Relaxed point defects in SrHfSe3 (Pnma)

Each is one defect in a periodic cell, named by the atoms that it adds and removes. Nearby atoms may have rearranged, and its site needn't be the most stable one. Unless it was free, the lattice is the bulk crystal's, which may come from another functional.

One Se vacancy (Hf12Se35Sr12, charge +2), loosely relaxed in r2SCAN+rVV10:
59
Lattice="-8.9373 -3.9396 0 0 -11.8189 0 0 3.9396 14.458" pbc="T T T"
Se -3.016 -10.828 0.137
Se -3.004 -6.886 0.177
Se -2.98 -2.965 0.198
Hf -7.603 -14.768 0.409
Hf -7.404 -10.863 0.856
Hf -7.414 -6.884 0.862
Se -0.116 -8.953 1.567
Se -0.148 -4.933 1.578
Se -0.129 -0.888 1.573
Sr -3.993 -8.866 2.578
Sr -3.665 -4.983 2.575
Sr -3.626 -0.912 2.57
Se -6.325 -10.954 3.159
Se -6.346 -6.773 3.168
Se -1.859 -10.793 4.118
Se -1.875 -6.914 4.093
Se -1.859 -2.971 4.103
Sr -8.313 -8.871 4.668
Sr -8.525 -12.738 4.806
Sr -8.547 -4.982 4.818
Se -4.707 -4.88 5.616
Se -4.691 -1.024 5.61
Se -4.699 -8.859 5.662
Hf -3.032 -10.844 6.411
Hf -3.026 -6.872 6.394
Hf -3.004 -2.963 6.423
Se -7.504 -2.952 7.023
Se -7.505 -10.825 7.082
Se -7.522 -6.898 7.093
Se -1.51 -8.861 7.372
Se -1.477 -4.924 7.358
Se -1.5 -0.985 7.395
Hf -5.99 -0.992 8.049
Hf -5.989 -8.848 8.067
Hf -5.997 -4.919 8.056
Se -4.308 -10.845 8.772
Se -4.301 -6.872 8.774
Se -4.309 -2.96 8.786
Sr -0.561 -6.887 9.665
Sr -0.539 -2.96 9.79
Sr -0.551 0.989 9.777
Se -7.049 -8.874 10.388
Se -7.068 -4.915 10.369
Se -7.065 -0.984 10.359
Se -2.576 -8.85 11.312
Se -2.586 -4.927 11.315
Se -2.566 -0.992 11.337
Sr -5.036 -6.891 11.898
Sr -5.03 -2.947 11.894
Sr -4.969 0.98 11.851
Se -8.806 -10.841 12.735
Se -8.724 -6.912 12.923
Se -8.722 -2.935 12.918
Hf -1.56 -4.864 13.634
Hf -1.426 -0.986 13.612
Hf -1.552 2.895 13.631
Se -5.916 -4.919 14.338
Se -5.878 -8.933 14.356
Se -5.871 -0.917 14.393

One Sr vacancy (Hf12Se36Sr11, charge -2), relaxed in r2SCAN+rVV10:
59
Lattice="-8.9373 -3.9396 0 0 -11.8189 0 0 3.9396 14.458" pbc="T T T"
Se -3.015 -10.821 0.152
Se -2.99 -6.893 0.186
Se -3.018 -2.97 0.155
Hf -7.406 -14.794 0.826
Hf -7.41 -10.83 0.832
Hf -7.39 -6.901 0.778
Se -0.159 -4.916 1.547
Se -0.161 -8.871 1.551
Se -0.187 -0.988 1.562
Sr -3.915 -12.812 2.539
Sr -3.934 -8.861 2.532
Sr -3.926 -4.933 2.54
Se -6.353 -6.893 3.147
Se -6.336 -10.84 3.169
Se -6.345 -2.953 3.167
Se -1.891 -10.829 4.093
Se -1.886 -6.899 4.101
Se -1.911 -2.956 4.1
Sr -8.392 -12.801 4.648
Sr -8.404 -8.86 4.639
Sr -8.404 -4.936 4.648
Se -4.641 -8.866 5.671
Se -4.658 -4.937 5.663
Se -4.656 -0.974 5.663
Hf -2.975 -10.845 6.415
Hf -2.979 -6.894 6.416
Hf -3.016 -2.962 6.438
Se -7.504 -10.82 7.032
Se -7.503 -6.908 7.035
Se -7.516 -2.957 7.012
Se -1.465 -8.864 7.403
Se -1.465 -4.923 7.391
Se -1.464 -0.993 7.386
Hf -6.007 -8.861 8.044
Hf -6.001 -4.893 8.073
Hf -6.002 -1.01 8.07
Se -4.316 -10.85 8.776
Se -4.319 -6.882 8.78
Se -4.321 -2.954 8.806
Sr -0.539 -6.892 9.81
Sr -0.535 -2.96 9.797
Sr -0.551 0.979 9.806
Se -7.136 -4.922 10.311
Se -7.145 -0.991 10.31
Se -7.02 -8.871 10.378
Se -2.625 -8.867 11.333
Se -2.486 -4.911 11.276
Se -2.497 -1.008 11.278
Sr -4.986 -6.712 11.893
Sr -4.995 0.801 11.889
Se -8.744 -10.847 12.929
Se -8.718 -6.896 12.921
Se -8.75 -2.949 12.913
Hf -1.514 -4.892 13.608
Hf -1.513 -1.006 13.6
Hf -1.488 2.945 13.624
Se -5.899 -8.872 14.292
Se -5.904 -4.93 14.34
Se -5.898 -0.983 14.343

One Hf vacancy (Hf11Se36Sr12, charge -4), relaxed in r2SCAN+rVV10:
59
Lattice="-8.9373 -3.9396 0 0 -11.8189 0 0 3.9396 14.458" pbc="T T T"
Se -3.014 -6.912 0.14
Se -3.067 -2.966 0.138
Se -2.959 -10.817 0.19
Hf -7.396 -10.923 0.761
Hf -7.411 -6.801 0.755
Se -0.148 -4.924 1.5
Se -0.19 -8.768 1.555
Se -0.219 -1.103 1.554
Sr -4.066 -12.859 2.466
Sr -3.842 -8.853 2.489
Sr -4.118 -4.878 2.464
Se -6.303 -10.777 3.127
Se -6.318 -6.952 3.129
Se -6.308 -2.945 3.199
Se -1.874 -10.846 4.114
Se -1.892 -6.869 4.125
Se -1.883 -2.96 4.128
Sr -8.261 -12.845 4.48
Sr -8.254 -4.876 4.473
Sr -8.407 -8.86 4.566
Se -4.61 -8.861 5.674
Se -4.617 -4.928 5.693
Se -4.605 -0.981 5.688
Hf -2.947 -10.836 6.428
Hf -2.944 -6.902 6.437
Hf -2.941 -2.958 6.427
Se -7.493 -10.838 6.984
Se -7.494 -6.886 6.993
Se -7.508 -2.949 7.038
Se -1.444 -8.863 7.458
Se -1.439 -4.931 7.456
Se -1.445 -0.982 7.453
Hf -6.007 -8.866 8.024
Hf -5.992 -4.912 8.019
Hf -5.995 -0.973 8.023
Se -4.339 -10.821 8.799
Se -4.334 -6.902 8.794
Se -4.324 -2.953 8.79
Sr -0.652 -6.906 9.949
Sr -0.599 -2.95 9.857
Sr -0.597 0.989 9.853
Se -7.106 -8.859 10.313
Se -7.073 -4.928 10.336
Se -7.088 -0.988 10.325
Se -2.627 -0.967 11.318
Se -2.633 -8.909 11.382
Se -2.59 -4.899 11.362
Sr -4.953 -6.874 11.974
Sr -4.996 -2.956 11.97
Sr -5.163 0.99 12.102
Se -8.709 -10.85 12.899
Se -8.77 -6.86 12.87
Se -8.791 -2.985 12.877
Hf -1.336 -4.981 13.719
Hf -1.549 -0.989 13.7
Hf -1.369 3.017 13.724
Se -5.893 -8.725 14.203
Se -5.925 -1.101 14.212
Se -5.917 -4.922 14.275

One Hf vacancy (Hf11Se36Sr12, charge -3, atomic moments summing to 0.7 μB), relaxed in r2SCAN+rVV10:
59
Lattice="-8.9373 -3.9396 0 0 -11.8189 0 0 3.9396 14.458" pbc="T T T"
Se -2.968 -10.83 0.192
Se -2.998 -6.897 0.19
Se -3.027 -2.936 0.18
Hf -7.378 -10.908 0.757
Hf -7.403 -6.837 0.781
Se -0.191 -8.764 1.548
Se -0.136 -4.924 1.508
Se -0.123 -1.052 1.526
Sr -4.063 -12.833 2.496
Sr -3.841 -8.858 2.521
Sr -4.082 -4.876 2.507
Se -6.316 -10.778 3.128
Se -6.311 -6.946 3.137
Se -6.364 -2.926 3.162
Se -1.88 -10.849 4.105
Se -1.897 -6.863 4.121
Se -1.896 -2.95 4.104
Sr -8.304 -12.825 4.514
Sr -8.286 -4.888 4.501
Sr -8.41 -8.856 4.591
Se -4.619 -8.865 5.675
Se -4.627 -4.927 5.68
Se -4.625 -0.98 5.679
Hf -2.953 -10.837 6.421
Hf -2.951 -6.906 6.434
Hf -2.951 -2.955 6.411
Se -7.499 -10.833 7.002
Se -7.501 -6.89 7.005
Se -7.512 -2.95 7.039
Se -1.448 -8.863 7.441
Se -1.451 -4.927 7.436
Se -1.449 -0.985 7.431
Hf -6.002 -8.866 8.032
Hf -6.001 -4.913 8.018
Hf -6.001 -0.973 8.027
Se -4.334 -10.83 8.798
Se -4.328 -6.896 8.791
Se -4.326 -2.954 8.779
Sr -0.595 -2.954 9.838
Sr -0.597 0.986 9.835
Sr -0.642 -6.905 9.939
Se -7.103 -8.859 10.324
Se -7.08 -4.933 10.331
Se -7.092 -0.99 10.333
Se -2.633 -0.973 11.34
Se -2.622 -8.912 11.381
Se -2.599 -4.904 11.361
Sr -5.017 -2.977 11.92
Sr -4.971 -6.893 11.952
Sr -5.161 0.987 12.08
Se -8.695 -10.843 12.918
Se -8.787 -6.867 12.877
Se -8.779 -2.981 12.877
Hf -1.356 -4.993 13.693
Hf -1.53 -0.965 13.69
Hf -1.372 3.012 13.709
Se -5.905 -8.749 14.212
Se -5.854 -1.145 14.216
Se -5.901 -4.933 14.256

One interstitial Se atom (Hf12Se37Sr12, charge -2), relaxed in r2SCAN+rVV10:
61
Lattice="-8.9373 -3.9396 0 0 -11.8189 0 0 3.9396 14.458" pbc="T T T"
Se -3.005 -6.902 0.227
Se -3.009 -2.974 0.225
Hf -7.153 -10.76 0.652
Hf -7.165 -6.937 0.685
Hf -7.809 -14.776 0.934
Se -1.474 -10.851 1.394
Se -8.921 -8.876 1.491
Se -8.913 -12.381 1.56
Se -8.931 -5.368 1.577
Sr -3.961 -12.81 2.454
Sr -3.915 -4.912 2.511
Sr -3.696 -8.887 2.626
Se -6.144 -10.759 3.047
Se -6.147 -6.963 3.074
Se -6.367 -2.961 3.115
Se -1.797 -6.853 4.127
Se -1.837 -2.947 4.111
Se -1.689 -10.822 4.407
Sr -8.286 -8.849 4.547
Sr -8.245 -12.766 4.606
Sr -8.27 -4.949 4.612
Se -4.595 -4.912 5.649
Se -4.573 -8.874 5.682
Se -4.599 -0.969 5.679
Hf -2.901 -6.892 6.426
Hf -2.916 -2.948 6.418
Hf -2.965 -10.845 6.558
Se -7.474 -10.828 6.966
Se -7.49 -6.9 6.97
Se -7.499 -2.933 6.994
Se -1.432 -4.92 7.432
Se -1.448 -8.821 7.509
Se -1.448 -1.016 7.516
Hf -6.01 -8.862 7.992
Hf -6.008 -4.902 7.984
Hf -6.01 -0.981 8.04
Se -4.337 -6.879 8.724
Se -4.35 -10.823 8.848
Se -4.329 -2.961 8.756
Sr -0.715 -6.9 9.913
Sr -0.632 -2.966 9.877
Sr -0.611 1.007 9.882
Se -7.15 -8.918 10.267
Se -7.129 -4.89 10.263
Se -7.081 -0.969 10.336
Se -2.591 -8.908 11.359
Se -2.592 -4.902 11.355
Se -2.59 -0.965 11.37
Sr -5.217 -6.925 11.594
Sr -4.929 -2.903 11.833
Sr -4.982 1.005 11.991
Se -8.749 -10.859 12.895
Se -8.803 -6.962 12.902
Se -8.808 -2.909 12.908
Hf -1.384 -0.993 13.669
Hf -1.585 -5.083 13.857
Se -5.904 -4.883 13.921
Hf -1.566 3.06 13.866
Se -3.539 -6.946 13.971
Se -6.022 -9 14.267
Se -5.906 -0.929 14.262

One interstitial Sr atom (Hf12Se36Sr13, charge +2), loosely relaxed in r2SCAN+rVV10:
61
Lattice="-8.9373 -3.9396 0 0 -11.8189 0 0 3.9396 14.458" pbc="T T T"
Se -3.176 -6.854 0.209
Se -3.1 -10.841 0.288
Se -3.155 -2.908 0.283
Hf -7.693 -14.826 0.652
Hf -7.754 -10.675 0.699
Hf -7.373 -6.913 0.732
Sr -4.976 -12.748 1.48
Se -0.284 -8.831 1.519
Se -0.289 -4.814 1.541
Se -0.165 -1.059 1.523
Sr -3.795 -8.821 2.662
Sr -3.838 -4.901 2.671
Se -6.378 -10.717 2.949
Se -6.384 -2.976 2.95
Se -6.264 -6.887 3.044
Sr -2.61 -0.94 3.101
Se -1.777 -6.859 4.139
Se -1.49 -10.58 4.372
Se -1.529 -3.149 4.365
Sr -8.076 -12.709 4.654
Sr -8.128 -8.885 4.71
Sr -8.052 -4.915 4.739
Se -4.504 -0.955 5.579
Se -4.592 -8.864 5.67
Se -4.606 -4.878 5.684
Hf -2.895 -6.875 6.419
Hf -2.897 -10.781 6.536
Hf -2.918 -2.947 6.539
Se -7.432 -10.831 7.047
Se -7.438 -2.91 7.048
Se -7.461 -6.872 7.071
Se -1.429 -8.805 7.496
Se -1.42 -4.94 7.472
Se -1.419 -0.957 7.482
Hf -5.956 -8.822 8.051
Hf -5.965 -4.908 8.072
Hf -5.965 -0.962 8.051
Se -4.284 -10.812 8.8
Se -4.294 -6.869 8.781
Se -4.277 -2.931 8.816
Sr -0.623 -6.877 9.783
Sr -0.599 -2.938 9.769
Sr -0.584 1.012 9.809
Se -7.156 -8.858 10.288
Se -7.123 -4.893 10.347
Se -7.106 -0.969 10.325
Se -2.747 -8.867 11.323
Se -2.724 -4.914 11.333
Se -2.721 -0.941 11.316
Sr -5.148 -10.839 11.792
Sr -5.133 -6.867 11.776
Sr -5.113 -2.931 11.847
Se -0.08 -6.916 12.844
Se -0.061 -2.875 12.843
Se -8.921 -2.945 12.905
Hf -1.703 -4.849 13.64
Hf -1.698 -0.934 13.61
Hf -1.654 2.929 13.578
Se -6.507 -8.848 13.724
Se -6.042 -4.953 14.154
Se -6.048 -0.953 14.161

One interstitial Sr atom (Hf12Se36Sr13, charge +1, atomic moments summing to 0.6 μB), loosely relaxed in r2SCAN+rVV10:
61
Lattice="-8.9373 -3.9396 0 0 -11.8189 0 0 3.9396 14.458" pbc="T T T"
Se -3.167 -6.857 0.214
Se -3.079 -10.84 0.293
Se -3.15 -2.91 0.306
Hf -7.681 -14.875 0.641
Hf -7.72 -10.64 0.681
Hf -7.395 -6.925 0.726
Sr -4.984 -12.742 1.413
Se -0.264 -8.826 1.507
Se -0.183 -1.067 1.546
Se -0.302 -4.817 1.553
Sr -3.781 -8.821 2.638
Sr -3.845 -4.906 2.644
Se -6.35 -10.73 2.957
Se -6.249 -6.89 3.039
Se -6.356 -2.959 2.952
Sr -2.654 -0.947 3.099
Se -1.771 -6.857 4.148
Se -1.496 -10.594 4.374
Se -1.525 -3.133 4.377
Sr -8.08 -12.713 4.616
Sr -8.115 -8.88 4.676
Sr -8.039 -4.911 4.702
Se -4.512 -0.954 5.595
Se -4.585 -8.864 5.667
Se -4.598 -4.874 5.686
Hf -2.891 -6.874 6.425
Hf -2.896 -10.786 6.543
Hf -2.916 -2.942 6.547
Se -7.438 -10.832 7.023
Se -7.44 -2.908 7.031
Se -7.464 -6.87 7.051
Se -1.432 -8.807 7.512
Se -1.424 -4.938 7.488
Se -1.418 -0.954 7.505
Hf -5.965 -8.821 8.04
Hf -5.975 -0.959 8.046
Hf -5.974 -4.906 8.065
Se -4.294 -10.809 8.803
Se -4.303 -6.869 8.78
Se -4.288 -2.931 8.819
Sr -0.644 -6.876 9.812
Sr -0.619 -2.936 9.795
Sr -0.605 1.01 9.839
Se -7.169 -8.854 10.27
Se -7.131 -4.891 10.335
Se -7.118 -0.971 10.318
Se -2.76 -8.867 11.337
Se -2.722 -4.91 11.346
Se -2.736 -0.939 11.33
Sr -5.157 -10.841 11.806
Sr -5.135 -6.862 11.794
Sr -5.116 -2.933 11.878
Se -0.071 -6.944 12.849
Se -0.043 -2.848 12.837
Se -8.895 -2.945 12.897
Hf -1.69 -0.929 13.633
Hf -1.655 2.906 13.603
Se -6.543 -8.851 13.693
Hf -1.673 -4.833 13.658
Se -6.015 -4.945 14.141
Se -6.03 -0.955 14.159

One interstitial Hf atom (Hf13Se36Sr12, charge +4), loosely relaxed in r2SCAN+rVV10:
61
Lattice="-8.9373 -3.9396 0 0 -11.8189 0 0 3.9396 14.458" pbc="T T T"
Se -3.139 -10.838 0.199
Se -2.96 -6.881 0.19
Se -2.985 -2.971 0.177
Hf -7.047 -2.999 0.692
Hf -7.312 -10.697 0.758
Hf -7.303 -7.016 0.761
Se -0.096 -4.919 1.499
Se -0.02 -8.704 1.561
Se -0.031 -1.146 1.554
Hf -1.193 -10.829 1.703
Sr -4.133 -12.897 2.644
Sr -4.111 -8.753 2.649
Sr -3.832 -4.936 2.62
Se -6.368 -10.818 3.109
Se -6.383 -6.842 3.112
Se -6.411 -3.012 3.133
Se -1.943 -10.826 4.042
Se -1.871 -6.939 4.049
Se -1.887 -2.909 4.035
Sr -8.444 -8.862 4.691
Sr -8.307 -12.752 4.787
Sr -8.338 -4.975 4.797
Se -4.673 -4.925 5.633
Se -4.686 -8.878 5.665
Se -4.683 -0.963 5.678
Hf -2.974 -6.893 6.358
Hf -2.974 -2.961 6.354
Hf -3.103 -10.826 6.586
Se -7.501 -10.829 7.095
Se -7.494 -6.899 7.08
Se -7.491 -2.955 7.077
Se -1.464 -8.886 7.328
Se -1.466 -4.926 7.334
Se -1.46 -0.955 7.303
Hf -6.021 -8.835 8.049
Hf -5.924 -4.921 8.039
Hf -6.012 -1.013 8.071
Se -4.293 -10.833 8.824
Se -4.28 -6.907 8.75
Se -4.265 -2.943 8.75
Sr -0.525 -6.897 9.695
Sr -0.53 -2.949 9.688
Sr -0.505 0.984 9.712
Se -7.061 -4.909 10.334
Se -7.086 -8.911 10.378
Se -7.065 -0.959 10.397
Se -2.592 -8.827 11.278
Se -2.589 -4.969 11.281
Se -2.539 -0.988 11.269
Sr -5.135 -6.903 11.702
Sr -4.988 -2.948 11.749
Sr -4.967 0.974 11.819
Se -8.687 -6.859 12.849
Se -8.704 -2.989 12.866
Se -8.849 -10.836 13.153
Hf -1.478 -4.717 13.478
Hf -1.491 2.756 13.483
Hf -1.518 -0.985 13.578
Se -5.848 -8.831 14.22
Se -5.789 -4.92 14.194
Se -5.817 -1.061 14.201

One interstitial Hf atom (Hf13Se36Sr12, charge +3, atomic moments summing to 0.7 μB), loosely relaxed in r2SCAN+rVV10:
61
Lattice="-8.9373 -3.9396 0 0 -11.8189 0 0 3.9396 14.458" pbc="T T T"
Se -3.077 -10.838 0.207
Se -2.992 -6.855 0.168
Se -3.018 -2.992 0.164
Hf -7.286 -10.731 0.748
Hf -7.273 -6.986 0.745
Hf -7.152 -2.992 0.725
Se -0.09 -4.92 1.468
Se -0.108 -8.571 1.562
Se -0.101 -1.275 1.552
Hf -1.074 -10.833 1.718
Sr -4.117 -12.884 2.601
Sr -4.061 -8.786 2.614
Sr -3.866 -4.93 2.605
Se -6.348 -10.816 3.113
Se -6.351 -6.862 3.11
Se -6.45 -2.993 3.155
Se -1.898 -2.922 4.048
Se -1.884 -10.834 4.079
Se -1.88 -6.92 4.06
Sr -8.433 -8.86 4.654
Sr -8.308 -12.748 4.767
Sr -8.332 -4.982 4.775
Se -4.67 -4.924 5.644
Se -4.664 -8.884 5.664
Se -4.674 -0.958 5.67
Hf -2.972 -6.893 6.369
Hf -2.978 -2.961 6.365
Hf -3.082 -10.831 6.582
Se -7.496 -10.826 7.082
Se -7.491 -6.902 7.073
Se -7.494 -2.957 7.069
Se -1.46 -8.881 7.349
Se -1.463 -4.923 7.345
Se -1.454 -0.965 7.323
Hf -6.011 -8.839 8.046
Hf -5.935 -4.917 8.045
Hf -6.01 -1.013 8.061
Se -4.285 -6.904 8.749
Se -4.3 -10.839 8.825
Se -4.27 -2.942 8.754
Sr -0.529 -6.894 9.723
Sr -0.537 -2.95 9.708
Sr -0.51 0.982 9.729
Se -7.059 -4.912 10.337
Se -7.078 -8.906 10.366
Se -7.064 -0.96 10.381
Se -2.599 -8.839 11.278
Se -2.595 -4.963 11.276
Se -2.543 -0.981 11.264
Sr -5.11 -6.906 11.729
Sr -4.981 -2.939 11.773
Sr -4.988 0.969 11.87
Se -8.699 -6.866 12.836
Se -8.707 -2.979 12.85
Se -8.863 -10.835 13.126
Hf -1.495 -4.718 13.498
Hf -1.506 2.759 13.507
Hf -1.5 -0.979 13.587
Se -5.85 -8.814 14.21
Se -5.781 -4.928 14.168
Se -5.838 -1.061 14.191

Se in place of one Sr atom (Hf12Se37Sr11, charge +2), loosely relaxed in r2SCAN+rVV10:
60
Lattice="-8.9373 -3.9396 0 0 -11.8189 0 0 3.9396 14.458" pbc="T T T"
Se -3.112 -6.896 0.138
Se -3.081 -10.825 0.167
Se -3.099 -2.98 0.166
Hf -7.475 -14.828 0.82
Hf -7.387 -10.822 0.848
Hf -7.438 -6.871 0.752
Se -0.235 -0.999 1.525
Se -0.209 -8.861 1.638
Se -0.202 -4.922 1.628
Sr -3.977 -12.808 2.564
Sr -4.013 -8.868 2.578
Sr -4.044 -4.923 2.578
Se -6.406 -6.884 3.129
Se -6.405 -2.935 3.149
Se -6.381 -10.866 3.2
Se -1.848 -2.958 4.025
Se -1.929 -10.849 4.08
Se -1.929 -6.87 4.077
Sr -8.378 -4.902 4.621
Sr -8.453 -12.812 4.706
Sr -8.364 -8.874 4.666
Se -4.644 -8.861 5.691
Se -4.613 -4.846 5.764
Se -4.608 -1.07 5.782
Hf -2.785 -2.962 6.33
Hf -2.966 -10.848 6.395
Hf -2.966 -6.888 6.393
Se -7.487 -10.792 7.048
Se -7.469 -6.924 7.031
Se -7.448 -2.944 7.088
Se -1.448 -8.864 7.377
Se -1.418 -4.93 7.427
Se -1.4 -0.98 7.399
Hf -5.902 -8.858 8.081
Hf -6.063 -5.017 8.069
Hf -6.069 -0.868 8.078
Se -4.329 -2.943 8.738
Se -4.282 -10.84 8.809
Se -4.287 -6.876 8.809
Sr -0.439 -6.937 9.717
Sr -0.324 -2.948 9.697
Sr -0.435 1.028 9.681
Se -7.051 -8.878 10.374
Se -7.055 -4.867 10.373
Se -7.055 -1.02 10.384
Se -3.948 -2.945 11.168
Se -2.638 -8.857 11.288
Se -2.582 -4.926 11.325
Se -2.567 -0.984 11.321
Sr -5.168 -6.823 11.935
Sr -5.145 0.936 11.924
Se -8.879 -10.785 12.879
Se -8.818 -6.901 12.94
Se -8.89 -3.023 12.871
Hf -1.6 2.937 13.627
Hf -1.48 -4.9 13.885
Hf -1.474 -1.026 13.881
Se -6.001 -0.981 14.249
Se -5.972 -8.871 14.304
Se -5.963 -4.93 14.32

Se in place of one Sr atom (Hf12Se37Sr11, charge -2), relaxed in r2SCAN+rVV10:
60
Lattice="-8.9373 -3.9396 0 0 -11.8189 0 0 3.9396 14.458" pbc="T T T"
Se -3.051 -10.872 0.156
Se -3.083 -2.964 0.185
Se -2.94 -7.057 0.447
Hf -7.448 -14.826 0.837
Hf -7.488 -10.838 0.827
Hf -7.469 -6.959 0.777
Se -0.275 -4.946 1.502
Se -0.159 -8.94 1.588
Se -0.224 -1.019 1.565
Sr -3.957 -12.835 2.533
Sr -4.019 -8.937 2.58
Sr -3.953 -4.983 2.564
Se -6.416 -10.874 3.179
Se -6.418 -6.938 3.155
Se -6.351 -2.989 3.163
Se -1.91 -10.854 4.088
Se -1.897 -6.942 4.107
Se -1.938 -2.974 4.081
Sr -8.457 -8.885 4.612
Sr -8.428 -4.96 4.633
Sr -8.412 -12.827 4.661
Se -4.645 -8.884 5.675
Se -4.662 -4.953 5.663
Se -4.661 -0.982 5.663
Hf -2.975 -10.866 6.416
Hf -2.984 -6.905 6.404
Hf -3.012 -2.97 6.423
Se -7.5 -10.824 7.029
Se -7.473 -6.923 7.013
Se -7.488 -2.965 6.998
Se -1.439 -1.009 7.334
Se -1.459 -8.87 7.381
Se -1.461 -4.939 7.363
Hf -5.994 -8.888 8.022
Hf -5.975 -4.907 8.074
Hf -5.985 -1.005 8.068
Se -4.308 -10.862 8.79
Se -4.306 -6.896 8.778
Se -4.309 -2.959 8.794
Sr -0.385 -3.062 9.668
Sr -0.383 1.072 9.655
Sr -0.605 -6.898 9.829
Se -7.12 -4.925 10.309
Se -7.153 -0.93 10.296
Se -7.03 -8.856 10.36
Se -2.103 -0.978 10.935
Se -2.647 -8.892 11.326
Se -2.461 -4.899 11.298
Sr -5.215 -10.801 11.941
Sr -4.94 -6.672 11.902
Se -3.974 -1.655 12.19
Se -8.765 -10.891 12.932
Se -8.823 -6.913 12.937
Se -8.846 -3.032 12.912
Hf -1.731 -1.084 13.555
Hf -1.522 2.881 13.628
Hf -1.536 -4.943 13.668
Se -5.96 -8.857 14.304
Se -5.954 -4.967 14.351
Se -5.952 -1.053 14.384

Se in place of one Sr atom (Hf12Se37Sr11, charge -4), loosely relaxed in r2SCAN+rVV10:
60
Lattice="-8.9373 -3.9396 0 0 -11.8189 0 0 3.9396 14.458" pbc="T T T"
Se -5.706 -9.169 0.004
Se -2.912 -10.875 0.205
Hf -6.932 -6.825 0.186
Se -5.666 -4.507 0.247
Se -2.903 -2.937 0.243
Se -2.909 -6.873 0.271
Hf -7.454 -14.708 0.906
Hf -7.399 -10.85 0.878
Se -8.882 -8.712 1.41
Se -8.931 -5.022 1.438
Se -0.222 -8.825 1.632
Sr -3.964 -12.824 2.502
Sr -3.896 -8.871 2.556
Sr -3.87 -4.896 2.643
Se -6.216 -6.889 2.907
Se -6.35 -10.878 3.239
Se -6.407 -2.857 3.296
Se -1.885 -10.884 4.102
Se -1.847 -6.841 4.13
Se -1.876 -2.936 4.132
Sr -8.283 -8.809 4.47
Sr -8.289 -4.966 4.496
Sr -8.448 -12.791 4.668
Se -4.645 -0.985 5.642
Se -4.632 -8.854 5.659
Se -4.663 -4.939 5.665
Hf -2.989 -10.856 6.413
Hf -2.987 -6.886 6.424
Hf -3.021 -2.966 6.458
Se -7.542 -10.778 6.937
Se -7.524 -6.918 6.941
Se -7.558 -2.983 6.954
Se -1.497 -8.864 7.411
Se -1.503 -4.918 7.44
Se -1.495 -1.002 7.41
Hf -6.07 -8.868 8.009
Hf -6.061 -4.896 8.046
Hf -6.06 -1.001 7.984
Se -4.373 -10.862 8.758
Se -4.369 -6.891 8.765
Se -4.41 -2.937 8.795
Sr -0.57 -2.993 9.821
Sr -0.634 0.964 9.77
Sr -0.679 -6.878 9.855
Se -7.336 -0.947 10.114
Se -7.21 -4.971 10.24
Se -7.072 -8.902 10.329
Se -2.66 -8.888 11.347
Se -2.524 -4.902 11.343
Se -2.421 -1.033 11.29
Sr -4.992 -6.737 11.907
Sr -5.096 0.364 11.901
Se -5.586 -2.716 12.463
Se -8.825 -2.962 12.788
Se -8.688 -10.824 12.934
Se -8.702 -6.928 12.935
Hf -1.43 2.924 13.633
Hf -1.483 -4.894 13.654
Hf -1.461 -0.997 13.667
Se -5.892 -8.857 14.328

Se in place of one Sr atom (Hf12Se37Sr11, charge +1, atomic moments summing to 0.7 μB), relaxed in r2SCAN+rVV10:
60
Lattice="-8.9373 -3.9396 0 0 -11.8189 0 0 3.9396 14.458" pbc="T T T"
Se -3.036 -10.831 0.202
Se -3.044 -6.898 0.156
Se -3.056 -2.97 0.196
Hf -7.436 -14.827 0.844
Hf -7.372 -10.822 0.849
Hf -7.402 -6.872 0.777
Se -0.168 -8.864 1.641
Se -0.168 -4.92 1.626
Se -0.202 -0.996 1.554
Sr -3.969 -12.806 2.57
Sr -3.997 -8.863 2.575
Sr -4.024 -4.928 2.575
Se -6.379 -10.853 3.197
Se -6.393 -6.891 3.157
Se -6.388 -2.935 3.176
Se -1.883 -2.957 4.025
Se -1.928 -10.84 4.093
Se -1.929 -6.878 4.091
Sr -8.399 -4.911 4.627
Sr -8.453 -12.808 4.7
Sr -8.404 -8.867 4.657
Se -4.669 -8.861 5.686
Se -4.67 -4.889 5.71
Se -4.663 -1.018 5.72
Hf -2.882 -2.96 6.329
Hf -3.002 -10.848 6.397
Hf -3.007 -6.883 6.394
Se -7.544 -10.773 7.034
Se -7.539 -6.942 7.033
Se -7.506 -2.951 7.051
Se -1.491 -8.861 7.381
Se -1.495 -4.915 7.44
Se -1.476 -0.997 7.415
Hf -6.114 -5.024 8.049
Hf -6.111 -0.866 8.05
Hf -5.957 -8.855 8.076
Se -4.431 -2.947 8.622
Se -4.336 -10.843 8.802
Se -4.338 -6.876 8.804
Sr -0.464 -6.942 9.715
Sr -0.459 1.033 9.685
Sr -0.42 -2.953 9.752
Se -7.112 -4.885 10.343
Se -7.069 -8.875 10.379
Se -7.093 -1.011 10.35
Se -3.59 -2.942 10.96
Se -2.64 -8.86 11.321
Se -2.476 -5.143 11.371
Se -2.476 -0.767 11.358
Sr -5.168 -6.791 11.932
Sr -5.159 0.9 11.931
Se -8.803 -10.826 12.927
Se -8.785 -6.898 12.94
Se -8.814 -2.982 12.916
Hf -1.55 2.932 13.652
Hf -1.449 -4.919 13.867
Hf -1.448 -1.009 13.861
Se -5.934 -8.867 14.314
Se -5.925 -4.929 14.342
Se -5.934 -0.984 14.31
